Relaxed crystal structures

Li2AgTl (F-43m), relaxed in r2SCAN:
{"group": "F-43m", "cell": {"a": 6.624}, "sites": [["Li", "4a", 0, 0, 0], ["Li", "4c", 0.25, 0.25, 0.25], ["Ag", "4b", 0.5, 0.5, 0.5], ["Tl", "4d", 0.75, 0.75, 0.75]]}

Li2AgSn (F-43m), relaxed in r2SCAN:
{"group": "F-43m", "cell": {"a": 6.542}, "sites": [["Li", "4a", 0, 0, 0], ["Li", "4c", 0.25, 0.25, 0.25], ["Ag", "4b", 0.5, 0.5, 0.5], ["Sn", "4d", 0.75, 0.75, 0.75]]}

CaLaMgAg (F-43m), relaxed in r2SCAN:
{"group": "F-43m", "cell": {"a": 7.703}, "sites": [["Ca", "4a", 0, 0, 0], ["La", "4b", 0.5, 0.5, 0.5], ["Mg", "4c", 0.25, 0.25, 0.25], ["Ag", "4d", 0.75, 0.75, 0.75]]}

SrCaMgAg (F-43m), relaxed in r2SCAN:
{"group": "F-43m", "cell": {"a": 7.871}, "sites": [["Ca", "4a", 0, 0, 0], ["Sr", "4b", 0.5, 0.5, 0.5], ["Mg", "4c", 0.25, 0.25, 0.25], ["Ag", "4d", 0.75, 0.75, 0.75]]}

SrCaAgZn (F-43m), relaxed in r2SCAN:
{"group": "F-43m", "cell": {"a": 7.575}, "sites": [["Ca", "4a", 0, 0, 0], ["Sr", "4b", 0.5, 0.5, 0.5], ["Zn", "4c", 0.25, 0.25, 0.25], ["Ag", "4d", 0.75, 0.75, 0.75]]}

ZrTiAgZn (F-43m), relaxed in r2SCAN:
{"group": "F-43m", "cell": {"a": 6.625}, "sites": [["Ti", "4a", 0, 0, 0], ["Zr", "4b", 0.5, 0.5, 0.5], ["Zn", "4c", 0.25, 0.25, 0.25], ["Ag", "4d", 0.75, 0.75, 0.75]]}

LaMgAgZn (F-43m), relaxed in r2SCAN:
{"group": "F-43m", "cell": {"a": 7.148}, "sites": [["Mg", "4a", 0, 0, 0], ["La", "4b", 0.5, 0.5, 0.5], ["Zn", "4c", 0.25, 0.25, 0.25], ["Ag", "4d", 0.75, 0.75, 0.75]]}

LaMg2Ag (F-43m), relaxed in r2SCAN:
{"group": "F-43m", "cell": {"a": 7.323}, "sites": [["Mg", "4a", 0, 0, 0], ["La", "4b", 0.5, 0.5, 0.5], ["Mg", "4c", 0.25, 0.25, 0.25], ["Ag", "4d", 0.75, 0.75, 0.75]]}

LaMgCuAg (F-43m), relaxed in r2SCAN:
{"group": "F-43m", "cell": {"a": 7.071}, "sites": [["Mg", "4a", 0, 0, 0], ["La", "4b", 0.5, 0.5, 0.5], ["Cu", "4c", 0.25, 0.25, 0.25], ["Ag", "4d", 0.75, 0.75, 0.75]]}

LiLaAgZn (F-43m), relaxed in r2SCAN:
{"group": "F-43m", "cell": {"a": 7.135}, "sites": [["Li", "4a", 0, 0, 0], ["La", "4b", 0.5, 0.5, 0.5], ["Zn", "4c", 0.25, 0.25, 0.25], ["Ag", "4d", 0.75, 0.75, 0.75]]}

CaMgAgCd (F-43m), relaxed in r2SCAN:
{"group": "F-43m", "cell": {"a": 7.147}, "sites": [["Mg", "4a", 0, 0, 0], ["Ca", "4b", 0.5, 0.5, 0.5], ["Cd", "4c", 0.25, 0.25, 0.25], ["Ag", "4d", 0.75, 0.75, 0.75]]}

LiLaMgAg (F-43m), relaxed in r2SCAN:
{"group": "F-43m", "cell": {"a": 7.252}, "sites": [["Mg", "4a", 0, 0, 0], ["La", "4b", 0.5, 0.5, 0.5], ["Li", "4c", 0.25, 0.25, 0.25], ["Ag", "4d", 0.75, 0.75, 0.75]]}

LiLuMgAg (F-43m), relaxed in r2SCAN:
{"group": "F-43m", "cell": {"a": 6.872}, "sites": [["Mg", "4a", 0, 0, 0], ["Lu", "4b", 0.5, 0.5, 0.5], ["Li", "4c", 0.25, 0.25, 0.25], ["Ag", "4d", 0.75, 0.75, 0.75]]}

LiLuMgAg (F-43m), relaxed in r2SCAN:
{"group": "F-43m", "cell": {"a": 6.952}, "sites": [["Li", "4a", 0, 0, 0], ["Lu", "4b", 0.5, 0.5, 0.5], ["Mg", "4c", 0.25, 0.25, 0.25], ["Ag", "4d", 0.75, 0.75, 0.75]]}
